Relaxed point defects in InGeSe3 (P-31m)

Each is one defect in a periodic cell, named by the atoms that it adds and removes. Nearby atoms may have rearranged, and its site needn't be the most stable one. Unless it was free, the lattice is the bulk crystal's, which may come from another functional.

One interstitial B atom (BGe10In10Se30, charge -3, atomic moments summing to 1.3 μB), loosely relaxed in r2SCAN+rVV10:
51
Lattice="-3.2999 -5.7156 6.7897 -9.8997 5.7156 0 -9.8997 -5.7156 -6.7897" pbc="T T T"
Ge -9.86 -5.742 -5.626
Se -10.97 -3.746 -5.14
Se -14.356 -2.298 -5.001
Se -17.504 -0.202 -4.992
Ge -6.739 0.128 -2.117
Se -5.483 -2.125 -1.957
Se -12.129 -5.658 -1.854
Se -15.526 -0.061 -1.86
Se -9.226 0.055 -1.864
Se -12.014 -9.508 -1.831
Se -15.553 -7.541 -1.764
Se -12.157 -2.002 -1.846
Se -12.137 1.977 -1.807
Se -8.912 -3.914 -1.696
Se -18.815 -1.953 -1.576
Se -18.651 -5.67 -1.513
Se -15.465 -3.798 -1.508
Ge -13.261 -0.03 -1.199
Ge -10.054 -5.764 -0.643
In -13.327 -7.646 -0.423
Ge -16.48 -5.702 -0.431
In -9.884 -1.88 -0.13
In -6.701 -3.855 -0.032
In -13.211 -3.84 0.018
In -3.168 -1.996 0.015
In -9.868 1.899 -0.027
In -19.829 -3.875 0.092
In -16.567 -1.78 0.067
Ge -6.617 -0.021 0.425
Ge -13.212 0.002 1.187
Se -4.406 -0.122 1.439
Se -7.706 -1.836 1.531
Se -13.651 -6.031 1.585
Se -7.661 1.832 1.566
Se -11.094 -3.369 1.683
Se -7.608 -5.581 1.824
Se -4.422 -3.712 1.771
Se -14.375 -1.954 1.817
Se -10.94 0.106 1.778
Se -10.977 3.71 1.787
Ge -10.097 -5.635 1.904
Se -17.703 -3.622 1.872
Ge -16.236 -5.993 2.118
Se -10.94 -8.211 2.258
B -9.152 -8.476 3.006
Se -5.565 -5.759 4.946
Se -8.671 -3.523 4.858
Se -12.046 -1.991 4.957
Ge -13.192 -0.05 5.583
In -6.606 -3.845 6.686
In -9.829 -1.978 6.76

One interstitial B atom (BGe10In10Se30, charge -2, atomic moments summing to 0.7 μB), loosely relaxed in r2SCAN+rVV10:
51
Lattice="-3.2999 -5.7156 6.7897 -9.8997 5.7156 0 -9.8997 -5.7156 -6.7897" pbc="T T T"
Ge -9.875 -5.741 -5.616
Se -10.973 -3.741 -5.128
Se -14.363 -2.308 -4.992
Se -17.514 -0.179 -4.992
Ge -6.733 0.151 -2.12
Se -5.466 -2.112 -1.953
Se -12.129 -5.673 -1.86
Se -12.171 -2.003 -1.86
Se -9.226 0.048 -1.88
Se -12.021 -9.512 -1.83
Se -15.563 -7.541 -1.768
Se -15.542 -0.043 -1.8
Se -12.138 1.989 -1.817
Se -8.899 -3.908 -1.679
Se -18.653 -5.674 -1.506
Se -15.493 -3.793 -1.48
Se -18.776 -1.942 -1.527
Ge -13.247 -0.024 -1.203
Ge -10.061 -5.755 -0.644
In -13.347 -7.666 -0.422
Ge -16.488 -5.721 -0.415
In -9.897 -1.856 -0.134
In -9.868 1.906 -0.06
In -6.723 -3.879 -0.038
In -13.208 -3.85 0.002
In -3.136 -1.989 0.034
In -19.833 -3.891 0.083
In -16.551 -1.805 0.092
Ge -6.596 -0.026 0.414
Ge -13.221 -0.009 1.176
Se -4.392 -0.11 1.435
Se -7.681 -1.866 1.493
Se -7.667 1.811 1.544
Se -13.626 -6.036 1.58
Se -4.489 -3.732 1.709
Se -11.111 -3.319 1.679
Se -7.622 -5.634 1.819
Se -14.389 -1.962 1.817
Se -10.954 0.136 1.78
Se -10.962 3.691 1.799
Ge -10.121 -5.572 1.892
Se -17.707 -3.678 1.891
Ge -16.2 -6.029 2.134
Se -10.875 -8.149 2.253
B -9.129 -8.476 3.002
Se -8.674 -3.508 4.847
Se -5.563 -5.757 4.952
Se -12.042 -1.987 4.95
Ge -13.191 -0.052 5.593
In -6.61 -3.838 6.679
In -9.833 -1.972 6.771

One interstitial B atom (BGe10In10Se30, atomic moments summing to 0.7 μB), loosely relaxed in r2SCAN+rVV10:
51
Lattice="-3.2999 -5.7156 6.7897 -9.8997 5.7156 0 -9.8997 -5.7156 -6.7897" pbc="T T T"
In -16.48 -1.903 -6.758
Ge -9.822 -5.575 -5.599
Se -14.37 -1.998 -4.952
Se -11.094 -3.737 -4.916
Se -17.402 0.167 -4.835
Se -12.285 -9.407 -2.126
Se -18.753 -5.927 -1.997
Se -18.475 -1.779 -2.025
Se -15.385 -7.673 -1.76
Se -12.169 -5.663 -1.845
Se -15.431 -3.73 -1.758
Se -8.786 -3.72 -1.706
Se -12.058 -2.001 -1.728
Se -5.399 -1.965 -1.719
Se -15.444 -0.011 -1.737
Se -8.884 -0.026 -1.727
Se -12.05 1.99 -1.702
Ge -16.544 -5.721 -1.159
Ge -9.923 -5.727 -1.18
Ge -13.168 -0.008 -1.122
Ge -6.597 -0.014 -1.136
In -19.843 -3.76 -0.964
In -16.479 -9.521 0.008
In -13.211 -3.864 0.018
In -6.577 -3.799 -0.01
In -9.883 1.875 0.043
In -13.197 -7.594 0.072
In -16.503 -1.9 0.05
In -9.918 -1.935 0.101
In -3.267 -1.892 0.111
Ge -9.864 -5.872 1.208
Ge -16.628 -5.693 1.225
Ge -13.219 -0.025 1.243
Ge -6.585 -0.015 1.23
B -19.796 -3.777 1.283
Se -7.581 -5.726 1.791
Se -11.049 -3.912 1.834
Se -4.464 -3.753 1.816
Se -14.328 -2.03 1.835
Se -7.708 -2.016 1.82
Se -4.303 0.026 1.848
Se -7.742 1.974 1.82
Se -10.89 3.816 1.809
Se -14.356 -5.627 1.863
Se -10.934 -0.034 1.855
Se -17.806 -3.704 1.975
Se -10.907 -7.86 2.111
Se -8.762 -3.76 5.034
Se -12.038 -1.975 5.048
Se -5.566 -5.751 5.074
Ge -13.159 0.033 5.592

One interstitial B atom (BGe10In10Se30, charge +2, atomic moments summing to 0.7 μB), relaxed in r2SCAN+rVV10:
51
Lattice="-3.2999 -5.7156 6.7897 -9.8997 5.7156 0 -9.8997 -5.7156 -6.7897" pbc="T T T"
Ge -9.842 -5.586 -5.582
Se -11.057 -3.662 -4.972
Se -14.398 -2.019 -4.98
Se -17.397 0.157 -4.87
Se -12.306 -9.379 -1.989
Se -18.732 -5.929 -2.004
Se -18.482 -1.791 -1.984
Se -15.437 0.035 -1.757
Se -15.4 -7.68 -1.75
Se -12.211 -5.759 -1.691
Se -15.398 -3.704 -1.748
Se -8.808 -3.729 -1.697
Se -12.048 -2.003 -1.71
Se -5.438 -1.994 -1.739
Se -8.9 -0.029 -1.736
Se -12.035 1.994 -1.724
Ge -16.524 -5.687 -1.172
Ge -6.611 -0.032 -1.158
Ge -9.912 -5.728 -1.135
Ge -13.158 0.002 -1.127
In -19.809 -3.796 -0.996
In -13.317 -7.591 0.042
In -6.58 -3.777 0.025
In -16.434 -1.822 0.004
In -9.894 1.872 0.042
In -3.325 1.859 -0.001
In -6.554 3.716 -0.034
In -13.201 -3.802 0.06
In -9.903 -1.914 0.108
In -3.267 -1.916 0.079
Ge -9.823 -5.809 1.241
Ge -16.631 -5.736 1.206
Ge -13.213 -0.005 1.24
Ge -6.583 -0.015 1.211
B -19.795 -3.797 1.386
Se -14.335 -5.657 1.839
Se -7.546 -5.741 1.818
Se -4.434 -3.725 1.829
Se -14.335 -2.005 1.85
Se -7.712 -1.999 1.848
Se -4.297 0.001 1.828
Se -7.74 1.984 1.79
Se -10.903 3.825 1.837
Se -11.045 -3.878 1.868
Se -17.806 -3.702 1.914
Se -10.929 -0.016 1.854
Se -10.965 -7.847 1.957
Se -8.752 -3.797 4.976
Se -5.567 -5.757 5.069
Se -12.017 -1.979 5.05
Ge -13.173 -0.003 5.622

One interstitial Ag atom (AgGe10In10Se30, charge +1), relaxed in r2SCAN+rVV10:
51
Lattice="-3.2999 -5.7156 6.7897 -9.8997 5.7156 0 -9.8997 -5.7156 -6.7897" pbc="T T T"
Ge -9.911 -5.688 -5.655
Se -17.492 -0.001 -5.157
Se -11.031 -3.702 -5.059
Se -14.345 -2.004 -5.069
Ag -6.624 -3.783 -3.417
Se -12.106 -9.455 -1.898
Se -15.393 -7.702 -1.875
Se -18.775 -5.731 -1.894
Se -18.612 -1.95 -1.86
Se -12.179 -5.695 -1.84
Se -15.359 -3.716 -1.83
Se -12.04 -1.973 -1.782
Se -8.911 -0.025 -1.786
Se -12.068 1.999 -1.786
Se -8.776 -3.717 -1.704
Se -5.448 -1.997 -1.693
Se -15.466 0.007 -1.716
Ge -16.5 -5.704 -1.257
Ge -9.903 -5.736 -1.206
Ge -13.157 0.011 -1.162
Ge -6.63 -0.003 -1.195
In -19.812 -3.816 -0.21
In -13.26 -7.621 -0.132
In -13.199 -3.813 -0.029
In -16.489 -1.913 -0.012
In -9.883 1.912 -0.011
In -3.228 -1.915 0.072
In -9.933 -1.849 0.075
In -6.602 -3.806 0.162
Ge -16.485 -5.768 1.111
Ge -9.888 -5.703 1.161
Ge -13.201 -0.007 1.206
Ge -6.589 0.016 1.173
Se -11.057 -7.701 1.65
Se -14.206 -5.74 1.722
Se -17.64 -3.772 1.675
Se -7.718 2.013 1.741
Se -7.624 -5.773 1.819
Se -11.054 -3.747 1.787
Se -4.415 -3.734 1.835
Se -14.336 -1.996 1.792
Se -7.745 -1.941 1.838
Se -10.916 0.036 1.819
Se -4.3 0.01 1.767
Se -10.974 3.751 1.815
Se -8.762 -3.788 4.91
Se -5.601 -5.752 4.99
Se -12.071 -1.997 4.951
Ge -13.205 -0.013 5.557
In -6.597 -3.833 6.73
In -9.863 -1.957 6.653

One interstitial Ag atom (AgGe10In10Se30, charge +3), relaxed in r2SCAN+rVV10:
51
Lattice="-3.2999 -5.7156 6.7897 -9.8997 5.7156 0 -9.8997 -5.7156 -6.7897" pbc="T T T"
Ge -9.902 -5.644 -5.533
Se -14.361 -2.006 -5.088
Se -17.459 0.078 -5.073
Se -11.053 -3.661 -5.022
Ag -6.635 -3.771 -3.423
Se -12.128 -9.461 -1.865
Se -15.404 -7.716 -1.887
Se -18.797 -5.749 -1.897
Se -15.358 -3.711 -1.857
Se -18.596 -1.953 -1.867
Se -12.189 -5.709 -1.844
Se -12.042 -1.955 -1.777
Se -5.499 -2.049 -1.77
Se -8.959 -0.03 -1.807
Se -8.789 -3.721 -1.708
Se -15.444 0.046 -1.723
Se -12.054 2.037 -1.75
Ge -16.506 -5.705 -1.313
Ge -6.662 -0.031 -1.305
Ge -9.908 -5.746 -1.214
Ge -13.139 0.038 -1.173
In -19.813 -3.796 -0.223
In -13.272 -7.613 -0.131
In -13.195 -3.819 -0.047
In -16.498 -1.903 -0.028
In -9.865 1.92 0.003
In -9.941 -1.846 0.087
In -6.637 -3.811 0.156
In -3.148 -1.927 0.163
Ge -16.488 -5.781 1.102
Ge -6.584 -0.027 1.095
Ge -9.882 -5.689 1.156
Ge -13.221 0 1.243
Se -11.049 -7.69 1.656
Se -14.211 -5.734 1.706
Se -17.643 -3.788 1.651
Se -4.312 -0.003 1.745
Se -7.681 2.002 1.68
Se -7.611 -5.786 1.809
Se -11.07 -3.739 1.779
Se -4.437 -3.719 1.837
Se -14.344 -2.001 1.784
Se -7.759 -1.938 1.824
Se -10.926 0.053 1.82
Se -10.93 3.759 1.906
Se -8.746 -3.83 4.845
Se -12.051 -1.988 5.009
Se -5.584 -5.787 5.054
Ge -13.185 -0.01 5.65
In -9.812 -2.016 6.61
In -6.601 -3.855 6.731

One interstitial Ag atom (AgGe10In10Se30, charge -1), loosely relaxed in r2SCAN+rVV10:
51
Lattice="-3.2999 -5.7156 6.7897 -9.8997 5.7156 0 -9.8997 -5.7156 -6.7897" pbc="T T T"
Ge -9.916 -5.755 -5.715
Se -11.076 -3.774 -5.079
Se -17.509 -0.072 -5.095
Se -14.357 -2.041 -4.991
Ag -8.724 -3.778 -3.664
Ge -9.918 -5.796 -1.991
Se -12.078 -9.498 -1.854
Se -15.415 -7.755 -1.766
Se -18.775 -5.835 -1.778
Se -12.434 -5.767 -1.785
Se -18.573 -2.266 -1.782
Se -15.37 -3.768 -1.729
Se -12.036 -1.991 -1.689
Se -5.413 -2.025 -1.71
Se -15.51 0.007 -1.691
Se -8.929 0.022 -1.713
Se -12.075 1.944 -1.724
Se -8.607 -3.45 -1.204
Ge -16.5 -5.751 -1.126
Ge -6.643 -0.095 -1.144
Ge -13.222 -0.036 -1.128
In -13.212 -7.632 -0.06
In -19.769 -3.865 -0.056
In -13.2 -3.888 0.03
In -16.546 -1.958 0.035
In -3.298 -1.9 0.018
In -9.882 1.902 0.02
In -6.499 -3.826 0.273
In -9.964 -1.818 0.28
Ge -9.848 -5.652 0.535
Ge -16.509 -5.764 1.246
Ge -13.227 -0.043 1.243
Ge -6.606 -0.024 1.229
Se -10.99 -7.658 1.531
Se -7.724 -5.814 1.712
Se -11.053 -3.892 1.714
Se -14.235 -5.791 1.848
Se -14.344 -2.024 1.846
Se -4.298 0.015 1.774
Se -7.718 1.997 1.778
Se -11.026 3.732 1.788
Se -17.66 -3.81 1.863
Se -4.378 -3.737 1.909
Se -10.947 0.054 1.907
Se -7.697 -1.921 2.046
Se -8.819 -3.851 4.934
Se -5.609 -5.759 4.964
Se -12.073 -2.036 4.962
Ge -13.208 -0.033 5.5
In -6.691 -3.839 6.708
In -9.855 -2.021 6.705

One interstitial Ag atom (AgGe10In10Se30, atomic moments summing to 0.7 μB), relaxed in r2SCAN+rVV10:
51
Lattice="-3.2999 -5.7156 6.7897 -9.8997 5.7156 0 -9.8997 -5.7156 -6.7897" pbc="T T T"
Ge -9.889 -5.691 -5.636
Se -17.475 -0.016 -5.115
Se -11.007 -3.714 -5.017
Se -14.325 -2.012 -5.018
Ag -6.642 -3.777 -3.397
Se -12.095 -9.445 -1.878
Se -18.761 -5.742 -1.89
Se -18.645 -1.947 -1.887
Se -15.408 -7.725 -1.835
Se -12.179 -5.686 -1.817
Se -15.35 -3.746 -1.847
Se -12.031 -1.963 -1.762
Se -8.908 -0.029 -1.767
Se -12.062 2.008 -1.789
Se -8.781 -3.72 -1.688
Se -5.46 -1.999 -1.68
Se -15.45 0.018 -1.728
Ge -16.494 -5.712 -1.235
Ge -9.905 -5.745 -1.19
Ge -13.151 0.025 -1.15
Ge -6.631 -0.01 -1.161
In -19.786 -3.817 -0.192
In -13.26 -7.618 -0.106
In -13.22 -3.801 -0.024
In -16.487 -1.913 0.003
In -9.886 1.924 -0.018
In -3.291 1.872 0.002
In -9.925 -1.856 0.099
In -3.24 -1.908 0.091
In -6.587 -3.83 0.188
Ge -16.496 -5.767 1.138
Ge -9.875 -5.704 1.182
Ge -13.195 -0.006 1.223
Ge -6.602 0.004 1.211
Se -11.062 -7.693 1.683
Se -14.213 -5.732 1.74
Se -17.645 -3.777 1.719
Se -11.067 -3.757 1.79
Se -14.292 -1.995 1.83
Se -10.905 0.044 1.821
Se -4.322 0.004 1.822
Se -7.738 1.995 1.764
Se -10.968 3.757 1.826
Se -7.634 -5.757 1.886
Se -4.401 -3.743 1.883
Se -7.748 -1.962 1.867
Se -8.757 -3.805 4.945
Se -5.587 -5.735 5.009
Se -12.061 -1.984 4.957
Ge -13.197 -0.005 5.572
In -9.855 -1.959 6.689

One interstitial Ag atom (AgGe10In10Se30, charge +2, atomic moments summing to 0.7 μB), relaxed in r2SCAN+rVV10:
51
Lattice="-3.2999 -5.7156 6.7897 -9.8997 5.7156 0 -9.8997 -5.7156 -6.7897" pbc="T T T"
Ge -9.915 -5.664 -5.604
Se -14.353 -2.007 -5.064
Se -17.481 0.04 -5.123
Se -11.045 -3.68 -5.04
Ag -6.634 -3.784 -3.419
Se -12.118 -9.453 -1.889
Se -15.4 -7.709 -1.876
Se -18.785 -5.742 -1.884
Se -18.598 -1.949 -1.865
Se -12.182 -5.704 -1.84
Se -15.36 -3.713 -1.84
Se -12.038 -1.972 -1.782
Se -8.935 -0.03 -1.799
Se -12.06 2.011 -1.778
Se -8.781 -3.717 -1.705
Se -5.478 -2.021 -1.731
Se -15.454 0.024 -1.719
Ge -16.501 -5.705 -1.275
Ge -9.904 -5.74 -1.211
Ge -13.146 0.017 -1.17
Ge -6.649 -0.011 -1.245
In -19.815 -3.798 -0.226
In -13.269 -7.619 -0.13
In -13.196 -3.818 -0.037
In -16.491 -1.909 -0.012
In -9.877 1.918 -0.007
In -3.2 -1.921 0.09
In -9.936 -1.847 0.081
In -6.62 -3.811 0.163
Ge -16.485 -5.778 1.113
Ge -6.585 -0.005 1.137
Ge -9.88 -5.699 1.158
Ge -13.212 0 1.219
Se -11.05 -7.698 1.65
Se -14.204 -5.739 1.716
Se -17.638 -3.783 1.667
Se -7.702 2.007 1.715
Se -7.613 -5.782 1.819
Se -11.06 -3.748 1.781
Se -4.423 -3.72 1.829
Se -14.336 -1.996 1.789
Se -7.751 -1.94 1.831
Se -10.924 0.046 1.814
Se -4.303 -0.002 1.753
Se -10.959 3.756 1.847
Se -8.755 -3.803 4.889
Se -5.592 -5.765 5.016
Se -12.055 -1.993 4.983
Ge -13.193 -0.009 5.595
In -6.602 -3.842 6.736
In -9.841 -1.98 6.653

One interstitial Na atom (Ge10In10NaSe30, charge +1), relaxed in r2SCAN+rVV10:
51
Lattice="-3.2999 -5.7156 6.7897 -9.8997 5.7156 0 -9.8997 -5.7156 -6.7897" pbc="T T T"
Ge -9.913 -5.686 -5.652
Se -17.499 -0.032 -5.157
Se -11.024 -3.7 -5.044
Se -14.345 -1.993 -5.042
Na -6.619 -3.809 -3.396
Se -12.104 -9.462 -1.886
Se -15.389 -7.72 -1.86
Se -18.775 -5.731 -1.867
Se -12.172 -5.69 -1.833
Se -15.355 -3.729 -1.823
Se -18.607 -1.941 -1.839
Se -8.905 -0.033 -1.752
Se -12.067 2.002 -1.754
Se -8.797 -3.694 -1.672
Se -12.025 -1.966 -1.743
Se -15.448 -0.022 -1.685
Se -5.427 -1.978 -1.647
Ge -16.492 -5.72 -1.25
Ge -9.9 -5.724 -1.192
Ge -13.147 0.013 -1.127
Ge -6.627 -0.002 -1.145
In -19.811 -3.813 -0.18
In -13.25 -7.62 -0.131
In -13.195 -3.818 -0.015
In -16.475 -1.919 -0.002
In -9.879 1.914 0.007
In -9.923 -1.859 0.126
In -3.243 -1.908 0.111
In -6.603 -3.806 0.163
Ge -16.483 -5.767 1.115
Ge -9.892 -5.71 1.173
Ge -13.192 -0.004 1.238
Ge -6.59 0.014 1.221
Se -11.079 -7.692 1.653
Se -14.208 -5.751 1.728
Se -17.605 -3.76 1.678
Se -7.625 -5.779 1.825
Se -11.06 -3.762 1.816
Se -14.323 -1.999 1.806
Se -10.908 0.038 1.849
Se -4.3 0.017 1.816
Se -7.716 2.017 1.77
Se -10.978 3.759 1.828
Se -4.425 -3.74 1.861
Se -7.738 -1.951 1.877
Se -8.765 -3.79 4.947
Se -5.608 -5.753 5.016
Se -12.066 -2.003 4.968
Ge -13.209 -0.018 5.562
In -9.864 -1.954 6.678
In -6.602 -3.835 6.77

One interstitial Na atom (Ge10In10NaSe30, charge -1), relaxed in r2SCAN+rVV10:
51
Lattice="-3.2999 -5.7156 6.7897 -9.8997 5.7156 0 -9.8997 -5.7156 -6.7897" pbc="T T T"
Ge -9.897 -5.734 -5.642
Se -14.335 -1.961 -5.079
Se -11.002 -3.734 -5.045
Se -17.616 -0.377 -4.924
Na -6.617 -3.861 -3.653
Se -18.709 -5.858 -2.079
Se -12.215 -9.461 -2.016
Se -18.575 -1.856 -1.951
Se -15.34 -7.691 -1.831
Se -12.163 -5.684 -1.838
Se -15.361 -3.736 -1.836
Se -12.046 -1.964 -1.792
Se -8.905 0.031 -1.763
Se -12.026 1.986 -1.763
Se -8.786 -3.7 -1.73
Se -5.457 -1.989 -1.745
Se -15.45 -0.025 -1.74
Ge -16.527 -5.719 -1.263
Ge -9.889 -5.73 -1.201
Ge -13.156 0.016 -1.165
Ge -6.616 -0.007 -1.18
In -19.79 -3.857 -0.165
In -13.146 -7.669 -0.13
In -13.218 -3.814 -0.012
In -16.584 -1.954 -0.036
In -3.279 -1.923 0.029
In -9.91 -1.842 0.038
In -9.853 1.946 0.042
In -6.616 -3.84 0.076
Ge -16.483 -5.706 1.116
Ge -9.931 -5.695 1.177
Ge -13.184 0.001 1.199
Ge -6.592 -0.014 1.185
Se -14.193 -5.803 1.663
Se -11.036 -3.674 1.742
Se -7.654 -5.762 1.804
Se -4.462 -3.747 1.789
Se -14.343 -1.963 1.771
Se -7.72 -1.993 1.805
Se -10.904 0.04 1.814
Se -4.3 0.004 1.755
Se -7.662 1.996 1.751
Se -11.074 3.741 1.778
Se -11.247 -7.459 1.909
Se -17.28 -3.684 1.953
Se -8.77 -3.783 4.931
Se -12.109 -1.989 4.933
Se -5.626 -5.749 5.012
Ge -13.213 0.008 5.556
In -9.871 -1.847 6.609
In -6.583 -3.797 6.745

One interstitial Na atom (Ge10In10NaSe30, atomic moments summing to 0.7 μB), relaxed in r2SCAN+rVV10:
51
Lattice="-3.2999 -5.7156 6.7897 -9.8997 5.7156 0 -9.8997 -5.7156 -6.7897" pbc="T T T"
Ge -9.912 -5.702 -5.665
Se -11.026 -3.716 -5.063
Se -14.34 -1.984 -5.064
Se -17.523 -0.076 -5.128
Na -6.616 -3.813 -3.431
Se -12.117 -9.47 -1.917
Se -15.381 -7.713 -1.879
Se -18.749 -5.734 -1.932
Se -12.174 -5.692 -1.85
Se -18.621 -1.924 -1.892
Se -15.355 -3.728 -1.85
Se -12.026 -1.957 -1.776
Se -8.892 -0.017 -1.787
Se -12.067 1.999 -1.78
Se -8.822 -3.689 -1.728
Se -5.413 -1.957 -1.708
Se -15.438 -0.036 -1.742
Ge -16.491 -5.717 -1.272
Ge -9.899 -5.721 -1.219
Ge -13.154 0.012 -1.156
Ge -6.619 -0.002 -1.177
In -13.239 -7.636 -0.153
In -19.796 -3.827 -0.182
In -13.198 -3.812 -0.039
In -16.501 -1.911 -0.034
In -9.876 1.917 -0.008
In -6.606 -3.809 0.128
In -9.914 -1.859 0.088
In -3.26 -1.916 0.083
Ge -16.476 -5.762 1.096
Ge -9.898 -5.713 1.148
Ge -13.197 -0.005 1.211
Ge -6.594 0.016 1.191
Se -11.096 -7.677 1.657
Se -14.198 -5.764 1.699
Se -17.549 -3.758 1.71
Se -7.702 2.019 1.745
Se -7.646 -5.787 1.823
Se -11.06 -3.763 1.782
Se -14.328 -1.997 1.782
Se -10.917 0.031 1.821
Se -4.309 0.012 1.791
Se -11 3.749 1.81
Se -4.418 -3.748 1.85
Se -7.737 -1.939 1.86
Se -8.768 -3.783 4.916
Se -12.093 -1.997 4.927
Se -5.614 -5.749 4.993
Ge -13.217 -0.016 5.545
In -9.874 -1.931 6.632
In -6.604 -3.828 6.748

One interstitial C atom (CGe10In10Se30, charge +2), loosely relaxed in r2SCAN+rVV10:
51
Lattice="-3.2999 -5.7156 6.7897 -9.8997 5.7156 0 -9.8997 -5.7156 -6.7897" pbc="T T T"
Ge -9.815 -5.566 -5.601
Se -11.049 -3.664 -4.958
Se -14.399 -2.012 -4.965
Se -17.341 0.259 -4.886
Se -12.31 -9.357 -2
Se -18.741 -5.948 -2.007
Se -18.46 -1.775 -1.996
Se -15.392 -7.686 -1.733
Se -12.215 -5.765 -1.698
Se -15.404 -3.707 -1.748
Se -8.807 -3.723 -1.68
Se -12.048 -2.005 -1.7
Se -5.423 -1.989 -1.716
Se -15.438 0.018 -1.736
Se -8.896 -0.045 -1.725
Se -12.047 1.994 -1.704
Ge -16.525 -5.694 -1.182
Ge -9.916 -5.725 -1.148
In -19.803 -3.785 -1.085
Ge -13.162 -0.004 -1.107
Ge -6.608 -0.034 -1.14
In -6.572 -3.783 0.032
In -16.441 -1.837 0.035
In -9.894 1.869 0.035
In -3.322 1.865 0.021
In -6.563 3.73 -0.016
In -13.301 -7.593 0.06
In -13.203 -3.808 0.056
In -9.907 -1.921 0.127
In -3.271 -1.909 0.107
C -19.794 -3.786 1.138
Ge -9.82 -5.837 1.224
Ge -16.656 -5.728 1.191
Ge -6.585 -0.012 1.227
Ge -13.215 -0.008 1.26
Se -7.553 -5.737 1.831
Se -14.362 -5.634 1.846
Se -4.438 -3.731 1.849
Se -7.755 1.986 1.801
Se -10.872 3.843 1.842
Se -10.913 -7.933 1.942
Se -11.059 -3.927 1.876
Se -17.901 -3.7 1.9
Se -14.328 -2.017 1.864
Se -7.709 -2.003 1.853
Se -10.927 -0.016 1.867
Se -4.297 0.007 1.853
Se -8.752 -3.795 5.004
Se -12.023 -1.975 5.045
Se -5.573 -5.754 5.081
Ge -13.172 0.005 5.605

One interstitial C atom (CGe10In10Se30, charge +4), loosely relaxed in r2SCAN+rVV10:
51
Lattice="-3.2999 -5.7156 6.7897 -9.8997 5.7156 0 -9.8997 -5.7156 -6.7897" pbc="T T T"
Ge -10.042 -5.724 -5.47
Se -17.353 0.026 -5.086
Se -11.125 -3.684 -5.023
Se -14.515 -1.648 -4.595
C -15.469 0.008 -4.049
Se -15.471 0.173 -2.047
Se -12.032 -1.999 -1.875
Se -18.651 -1.943 -1.926
Se -12.105 -9.468 -1.808
Se -12.18 -5.732 -1.793
Se -15.367 -3.814 -1.808
Se -8.73 -3.705 -1.78
Se -8.897 0.025 -1.762
Se -12.032 2.035 -1.81
Se -15.336 -7.719 -1.726
Se -18.777 -5.724 -1.694
Se -5.507 -2.013 -1.676
Ge -13.105 0.016 -1.327
Ge -9.89 -5.679 -1.214
Ge -16.499 -5.759 -1.104
Ge -6.623 0 -1.145
In -16.465 -1.793 -0.348
In -19.829 -3.696 -0.186
In -13.137 -7.621 0.036
In -13.111 -3.814 -0.045
In -3.335 -1.95 0.044
In -9.943 -1.855 -0.018
In -9.926 1.883 0.061
In -6.808 -3.55 0.25
Ge -13.352 -0.004 1.058
Ge -9.861 -5.74 1.156
Ge -6.581 0.086 1.227
Ge -16.261 -5.747 1.263
Se -14.462 -2.044 1.592
Se -7.533 -5.831 1.651
Se -11.076 -0.032 1.743
Se -10.913 -7.777 1.764
Se -10.969 -3.743 1.781
Se -4.509 -3.734 1.786
Se -4.273 0.127 1.772
Se -7.707 2.09 1.784
Se -14.029 -5.708 1.871
Se -11.069 3.702 1.903
Se -7.83 -1.794 1.956
Se -17.768 -4.085 2.161
Se -8.703 -3.802 4.93
Se -5.444 -5.888 4.976
Se -12.063 -2.05 5.014
Ge -13.074 -0.052 5.687
In -6.508 -4.057 6.541
In -9.909 -2.044 6.641

One interstitial C atom (CGe10In10Se30), loosely relaxed in r2SCAN+rVV10:
51
Lattice="-3.2999 -5.7156 6.7897 -9.8997 5.7156 0 -9.8997 -5.7156 -6.7897" pbc="T T T"
In -16.407 -1.929 -6.771
In -13.207 -3.817 -6.747
Ge -9.826 -5.571 -5.614
Se -11.029 -3.673 -5.021
Se -14.418 -2.154 -4.954
Se -17.374 0.357 -4.927
Se -12.319 -9.424 -2.129
Se -18.472 -1.763 -2.073
Se -12.157 -5.68 -1.921
Se -18.577 -5.901 -1.772
Se -8.763 -3.692 -1.763
Se -12.051 -2.005 -1.718
Se -5.451 -1.989 -1.738
Se -15.472 -0.036 -1.705
Se -8.885 -0.016 -1.742
Se -12.058 1.971 -1.691
Se -15.491 -7.609 -1.65
Se -15.435 -3.792 -1.581
Ge -9.912 -5.686 -1.258
In -19.826 -3.767 -1.123
Ge -13.191 -0.031 -1.113
Ge -6.598 -0.016 -1.129
Ge -16.471 -5.691 -0.521
In -13.246 -7.6 -0.202
In -13.207 -3.863 0.049
In -6.594 -3.81 0.006
In -9.88 1.873 0.036
In -16.537 -1.946 0.094
In -9.873 -1.909 0.054
In -3.301 -1.913 0.077
Ge -9.88 -5.797 1.122
C -19.962 -3.629 1.069
Ge -6.579 -0.01 1.239
Ge -13.231 -0.063 1.257
Se -13.86 -5.887 1.695
Se -11.169 -7.801 1.752
Se -7.62 -5.709 1.79
Se -10.974 -3.804 1.771
Se -4.467 -3.772 1.821
Se -18.129 -3.591 1.779
Se -7.712 -1.995 1.833
Se -4.297 -0.05 1.843
Se -10.929 -0.037 1.844
Se -7.759 1.979 1.807
Se -10.892 3.817 1.791
Se -14.354 -2.061 1.885
Ge -16.433 -5.723 1.998
Se -8.754 -3.797 4.992
Se -5.584 -5.755 5.071
Se -11.99 -1.992 5.055
Ge -13.179 -0.024 5.593
